Relaxed structures from a DFT study of the aqueous half-reaction [MoOF3(OH)2]²⁻ + H⁺ + e⁻ ⇌ [MoF3(OH)3]²⁻

They can include metastable forms and fragments. Learned potentials proposed many of the starting structures.

A dissolved species (3 F, 2 H, 1 Mo and 3 O atoms, charge -2, doublet), relaxed in B3LYP-D4 in a continuum of water:
9
pbc="F F F"
Mo 0.32 0.242 -0.131
F -0.092 0.337 1.897
F 1.996 -0.616 0.61
F 1.016 2.098 0.265
O 0.95 0.255 -1.725
O -1.462 1.053 -0.432
O -0.571 -1.531 -0.108
H -2.168 0.404 -0.579
H 0.012 -2.241 0.202

A dissolved species (3 F, 1 Mo and 2 O atoms, charge -2, doublet), relaxed in B3LYP-D4 in a continuum of water:
6
pbc="F F F"
Mo -0.057 0.055 -0.053
F 1.273 1.535 0.324
F -1.207 -1.597 -0.271
F 1.132 -1.093 1.044
O -1.353 0.931 0.737
O 0.213 0.169 -1.782

A dissolved species (3 F, 2 H, 1 Mo and 3 O atoms, charge -2, doublet), relaxed in B3LYP-D4 in a continuum of water:
9
pbc="F F F"
Mo -0.326 -0.083 -0.375
F -0.717 1.797 0.405
F -2.339 -0.194 -0.221
F -0.472 0.967 -2.097
O 1.591 0.428 -0.345
O -0.233 -1.578 -1.205
O -0.241 -0.719 1.502
H 0.642 -0.783 1.896
H 2.095 0.164 0.44

A dissolved species with 12 outer waters (3 F, 26 H, 1 Mo and 15 O atoms, charge -2, doublet), relaxed in B3LYP-D4 in a continuum of water:
45
pbc="F F F"
Mo 0.072 -0.285 -1.05
F -0.116 0.058 1.079
F 1.567 -1.423 -0.339
F 1.267 1.314 -0.826
O 0.427 -0.538 -2.685
O -1.485 0.947 -1.194
O -1.206 -1.761 -0.719
H -2.34 0.526 -0.965
H -0.871 -2.536 -0.207
O 5.883 -1.772 0.744
H 5.021 -1.335 0.963
H 6.543 -1.069 0.833
O 2.556 -1.57 3.797
H 2.921 -2.448 3.98
H 1.625 -1.735 3.506
O 0.804 3.957 -1.065
H -0.091 3.93 -0.652
H 1.086 3.018 -0.995
O 0.11 3.97 -3.779
H 0.383 4.013 -2.833
H -0.575 3.264 -3.791
O -0.55 2.306 2.398
H -1.165 2.086 3.114
H -0.38 1.448 1.934
O -2.324 -2.66 -3.056
H -3.218 -2.936 -2.809
H -1.924 -2.339 -2.21
O -1.663 3.376 0.07
H -1.639 2.518 -0.423
H -1.349 3.118 0.966
O 3.491 -0.592 1.362
H 3.195 -0.933 2.238
H 2.787 -0.87 0.736
O -1.819 1.93 -3.701
H -1.712 1.563 -2.785
H -2.706 2.32 -3.708
O -3.653 -0.747 -0.302
H -3.77 -0.535 0.635
H -2.802 -1.257 -0.346
O 0.024 -1.89 2.795
H -0.698 -1.785 3.433
H -0.062 -1.126 2.162
O -0.337 -3.849 0.896
H -0.228 -3.243 1.669
H -1.077 -4.428 1.13

A dissolved species with 12 outer waters (3 F, 26 H, 1 Mo and 15 O atoms, charge -2, doublet), relaxed in B3LYP-D4 in a continuum of water:
45
pbc="F F F"
Mo 1.24 -0.711 -0.346
F 0.898 -0.284 1.712
F 2.719 -1.777 0.535
F 2.38 0.949 -0.153
O 1.753 -1.048 -1.941
O -0.275 0.509 -0.639
O -0.009 -2.205 -0.108
H -1.164 0.171 -0.395
H 0.043 -2.783 0.684
O -0.597 -0.993 -3.793
H -0.647 -0.024 -3.658
H 0.236 -1.225 -3.345
O -0.335 1.747 -2.966
H -1.122 2.306 -3.044
H -0.38 1.32 -2.059
O -2.09 -2.336 -1.788
H -1.319 -2.402 -1.163
H -1.707 -1.851 -2.552
O -1.806 1.465 3.889
H -0.974 1.831 3.508
H -1.844 0.568 3.492
O -2.83 -0.513 0.089
H -3.634 0.002 -0.075
H -2.762 -1.17 -0.65
O 1.612 3.222 -1.362
H 1.016 2.881 -2.057
H 1.951 2.403 -0.93
O 0.593 2.228 2.662
H 0.75 1.344 2.259
H 0.336 2.816 1.915
O -1.531 -1.015 2.542
H -0.631 -0.725 2.257
H -2.072 -0.905 1.731
O 2.233 0.932 -3.969
H 1.368 1.351 -3.796
H 2.24 0.197 -3.326
O -0.269 -3.583 2.351
H -0.791 -2.778 2.557
H 0.646 -3.381 2.657
O -0.149 3.951 0.606
H -1.026 3.682 0.294
H 0.465 3.722 -0.139
O 2.404 -3.013 2.881
H 2.531 -2.362 3.588
H 2.552 -2.511 2.045
